Relaxed surfaces of PbSb2Ni14Nb4 (I4/mmm)

Miller indices refer to the conventional cell with roughly a = 3.6 Å, c = 46.6 Å. A slab's termination, or an adsorbate's site, needn't be the most stable one. Unless it was free, the lattice is the bulk crystal's, which may come from another functional.

A (001) slab (4 Nb, 14 Ni, 1 Pb and 2 Sb atoms), relaxed in r2SCAN with the first 12 atoms held:
21
Lattice="3.6013 0 0 0 3.6013 0 0 0 35.7048" pbc="T T F"
Nb 0 0 13.534
Ni 1.801 1.801 13.472
Ni 1.801 0 15.368
Ni 0 1.801 15.368
Ni 0 0 17.224
Nb 1.801 1.801 17.235
Ni 1.801 0 19.089
Ni 0 1.801 19.089
Nb 0 0 20.943
Ni 1.801 1.801 20.955
Ni 1.801 0 22.81
Ni 0 1.801 22.81
Pb 0 0 7.358
Sb 1.801 1.801 9.852
Ni 1.801 0 11.69
Ni 0 1.801 11.69
Nb 1.801 1.801 24.638
Ni 0 0 24.694
Ni 1.801 0 26.472
Ni 0 1.801 26.472
Sb 0 0 28.276
